Relaxed point defects in OC35Al2Si34 (Pm)

Each is one defect in a periodic cell, named by the atoms that it adds and removes. Nearby atoms may have rearranged, and its site needn't be the most stable one. Unless it was free, the lattice is the bulk crystal's, which may come from another functional.

One interstitial C atom (Al4C71O2Si68, charge +1, atomic moments summing to 0.5 μB), loosely relaxed in r2SCAN:
145
Lattice="5.3421 -9.2527 -0.0001 5.3421 9.2527 -0.0001 -0.0134 0 15.1311" pbc="T T T"
C 5.323 -6.184 0.004
C 8.01 -4.611 0.003
C 5.324 -3.063 0.003
C 7.983 -1.576 0.043
C 7.983 1.593 0.043
C 5.323 3.079 0.004
C 8.01 4.627 0.002
C 5.324 6.203 0.005
Si 2.749 -1.672 1.782
Si 2.742 1.682 1.789
Si 5.32 -6.152 1.911
Si 7.999 -4.609 1.907
Si 5.332 -3.093 1.917
Si 7.996 -1.554 1.925
Al 10.556 0.009 1.869
Si 7.995 1.574 1.924
Si 5.328 3.11 1.917
Si 7.999 4.626 1.906
Si 5.321 6.172 1.912
C 1.897 -0.009 1.96
Al 5.354 0.009 1.957
C 4.408 -7.618 2.531
C 7.102 -6.166 2.531
C 4.437 -4.618 2.52
C 7.095 -3.092 2.537
C 4.417 -1.599 2.524
C 7.198 0.01 2.536
C 4.411 1.615 2.525
C 7.091 3.109 2.536
C 4.437 4.637 2.52
C 7.104 6.182 2.528
C 4.409 7.638 2.532
C 1.455 0.032 3.18
Si 7.11 -6.151 4.438
Si 4.434 -4.62 4.42
Si 1.771 -3.076 4.433
Si 7.101 -3.077 4.423
Si 4.426 -1.543 4.415
Si 9.776 -1.538 4.416
Si 7.124 0.012 4.408
Si 4.426 1.566 4.417
Si 9.776 1.562 4.418
Si 7.1 3.1 4.423
Si 4.433 4.643 4.419
Si 1.746 0.021 4.894
C 6.213 -4.615 5.047
C 6.214 -1.528 5.032
C 8.905 0.012 5.049
C 6.214 1.552 5.033
C 6.213 4.641 5.045
C 3.545 -3.078 5.056
C 8.881 -3.076 5.05
C 3.587 0.012 5.11
C 3.544 3.101 5.056
C 8.879 3.1 5.051
C 6.191 7.664 5.14
C 6.186 -7.631 5.153
Si 6.217 -4.611 6.941
Si 8.885 -3.078 6.941
Si 6.225 -1.531 6.929
Si 8.898 0.011 6.94
Si 6.226 1.553 6.929
Si 8.886 3.099 6.941
Si 6.217 4.634 6.939
Si 6.198 -7.651 7.017
Si 3.55 -3.078 6.95
Si 3.596 0.012 6.991
Si 3.549 3.1 6.951
Si 6.2 7.677 7.011
C 7.116 -6.135 7.601
C 4.439 -4.617 7.578
C 7.106 -3.073 7.564
C 4.451 -1.542 7.586
C 9.767 -1.536 7.593
C 1.772 0.012 7.561
C 7.115 0.011 7.557
C 4.451 1.565 7.586
C 9.766 1.558 7.596
C 7.106 3.096 7.564
C 4.44 4.639 7.577
C 7.116 6.16 7.597
Si 7.11 -3.073 9.447
Si 7.118 0.01 9.441
Si 7.11 3.094 9.447
Si 7.115 -6.145 9.472
Si 4.44 -4.619 9.463
Si 4.449 -1.537 9.464
Si 9.776 -1.533 9.468
Si 1.778 0.01 9.457
Si 4.449 1.558 9.464
Si 9.775 1.554 9.47
Si 4.439 4.639 9.462
Si 7.115 6.166 9.47
C 5.331 -6.158 10.096
C 8.001 -4.605 10.089
C 5.336 -3.077 10.089
C 2.659 -1.54 10.073
C 7.992 -1.538 10.075
C 0.002 0.01 10.071
C 5.348 0.01 10.072
C 2.659 1.562 10.073
C 7.991 1.559 10.076
C 5.337 3.098 10.089
C 8.001 4.626 10.088
C 5.331 6.179 10.094
Si 5.329 0.009 11.946
Si 10.666 0.009 11.944
Si 5.323 -6.155 11.974
Si 8.002 -4.606 11.965
Si 5.331 -3.084 11.966
Si 2.679 -1.529 11.951
Si 8.013 -1.524 11.952
Si 2.68 1.547 11.951
Si 8.013 1.543 11.952
Si 5.331 3.102 11.967
Si 8.002 4.625 11.965
Si 5.322 6.174 11.973
C 3.571 0.009 12.506
C 8.903 0.009 12.505
C 6.222 -4.619 12.606
C 3.554 -3.09 12.575
C 8.886 -3.068 12.606
C 0.881 -1.525 12.594
C 6.221 -1.526 12.61
C 0.881 1.543 12.594
C 6.221 1.545 12.611
C 3.554 3.107 12.577
C 8.886 3.087 12.605
C 6.221 4.638 12.606
Si 0.938 -1.613 14.443
Al 3.534 0.007 14.439
Al 8.837 0.009 14.435
Si 0.937 1.632 14.443
Si 6.223 -4.621 14.495
Si 3.547 -3.119 14.452
Si 8.866 -3.071 14.502
Si 6.281 -1.611 14.467
Si 6.281 1.628 14.468
Si 3.545 3.135 14.455
Si 8.865 3.089 14.501
Si 6.222 4.639 14.495
O 0.044 0.009 14.991
C 2.662 -1.628 15.077
O 5.424 0.01 15.058
C 2.658 1.638 15.082

One interstitial Si atom (Al4C70O2Si69, charge +4), relaxed in r2SCAN:
145
Lattice="5.3421 -9.2527 -0.0001 5.3421 9.2527 -0.0001 -0.0134 0 15.1311" pbc="T T T"
C 5.317 -6.182 0.006
C 8 -4.623 0.003
C 5.312 -3.045 0.013
C 2.632 -1.596 0.012
C 7.988 -1.588 0.04
C 2.632 1.596 0.012
C 7.989 1.588 0.04
C 5.312 3.045 0.013
C 8 4.623 0.003
C 5.317 6.182 0.006
Si 2.571 -1.702 1.815
Al 5.567 -0.002 1.752
Si 2.572 1.702 1.815
Si 5.309 -6.134 1.903
Si 7.995 -4.6 1.89
Si 5.351 -3.101 1.898
Si 8.045 -1.565 1.909
Al 10.668 0 1.931
Si 8.044 1.565 1.909
Si 5.351 3.1 1.898
Si 7.994 4.601 1.89
Si 5.309 6.134 1.903
C 4.449 -7.631 2.53
C 7.081 -6.113 2.545
C 4.426 -4.594 2.525
C 7.102 -3.074 2.542
C 4.392 -1.536 2.549
C 7.262 0 2.546
C 4.391 1.536 2.548
C 7.102 3.074 2.541
C 4.426 4.592 2.525
C 7.081 6.113 2.545
C 4.449 7.63 2.53
C 1.904 -0.001 2.561
Si 3.618 0 3.136
Si 7.102 -6.147 4.434
Si 4.446 -4.649 4.425
Si 7.133 -3.104 4.43
Si 9.768 -1.558 4.411
Si 7.155 0 4.413
Si 9.768 1.557 4.41
Si 7.133 3.104 4.429
Si 4.446 4.648 4.425
Si 7.102 6.146 4.434
Si 1.635 -0.001 4.536
Si 4.526 -1.693 4.552
Si 4.525 1.692 4.553
C 3.569 -0.001 4.979
C 8.917 -0.001 5.044
C 6.21 -7.685 5.054
C 3.555 -6.166 5.051
C 6.218 -4.622 5.052
C 3.538 -3.123 5.069
C 6.266 -1.547 5.055
C 6.266 1.546 5.055
C 3.538 3.122 5.069
C 6.218 4.621 5.052
C 3.555 6.164 5.051
C 6.21 7.683 5.054
Si 8.913 -0.001 6.943
Si 6.217 -7.695 6.963
Si 3.556 -6.169 6.952
Si 6.221 -4.623 6.953
Si 3.547 -3.108 6.976
Si 6.254 -1.545 6.964
Si 3.566 -0.001 6.99
Si 6.254 1.543 6.964
Si 3.546 3.106 6.976
Si 6.221 4.621 6.953
Si 3.556 6.167 6.952
Si 6.217 7.693 6.963
C 4.451 -1.546 7.546
C 1.782 -0.001 7.535
C 4.451 1.544 7.545
C 4.447 -7.709 7.57
C 7.111 -6.163 7.573
C 4.446 -4.631 7.581
C 7.118 -3.09 7.571
C 7.131 -0.001 7.562
C 7.118 3.088 7.571
C 4.446 4.63 7.581
C 7.111 6.162 7.573
C 4.447 7.707 7.57
Si 1.781 -0.001 9.448
Si 4.445 -7.71 9.458
Si 7.112 -6.164 9.464
Si 4.442 -4.631 9.469
Si 7.117 -3.088 9.459
Si 4.449 -1.543 9.459
Si 7.129 -0.001 9.451
Si 4.449 1.542 9.459
Si 7.117 3.087 9.459
Si 4.442 4.629 9.469
Si 7.112 6.163 9.463
Si 4.446 7.709 9.458
C 5.334 -6.171 10.09
C 8.002 -4.627 10.086
C 5.334 -3.084 10.08
C 2.662 -1.548 10.063
C 8.004 -1.549 10.068
C 0.009 0 10.061
C 5.35 0 10.062
C 2.662 1.547 10.063
C 8.003 1.548 10.068
C 5.334 3.083 10.08
C 8.002 4.626 10.086
C 5.334 6.17 10.09
Si 2.676 -1.535 11.944
Si 8.025 -1.535 11.943
Si 5.329 -0.001 11.94
Si 10.668 -0.001 11.937
Si 2.676 1.534 11.944
Si 8.025 1.534 11.943
Si 5.321 -6.163 11.968
Si 7.999 -4.623 11.965
Si 5.323 -3.089 11.96
Si 5.323 3.088 11.96
Si 7.999 4.622 11.965
Si 5.321 6.162 11.968
C 3.568 0 12.511
C 8.913 0 12.512
C 6.215 -4.623 12.604
C 3.545 -3.084 12.595
C 8.886 -3.083 12.601
C 0.879 -1.533 12.599
C 6.227 -1.537 12.593
C 0.879 1.533 12.599
C 6.227 1.536 12.593
C 3.545 3.083 12.595
C 8.886 3.083 12.601
C 6.215 4.622 12.604
Si 6.257 -7.629 14.439
Si 6.304 -1.643 14.425
Al 3.506 0 14.431
Al 8.851 0 14.441
Si 6.304 1.644 14.426
Si 6.257 7.63 14.439
Si 6.214 -4.626 14.484
Si 3.525 -3.107 14.471
Si 8.866 -3.089 14.484
Si 3.525 3.107 14.471
Si 8.866 3.09 14.484
Si 6.214 4.627 14.484
O 5.426 -0.001 15.04
O 0.1 0 15.083
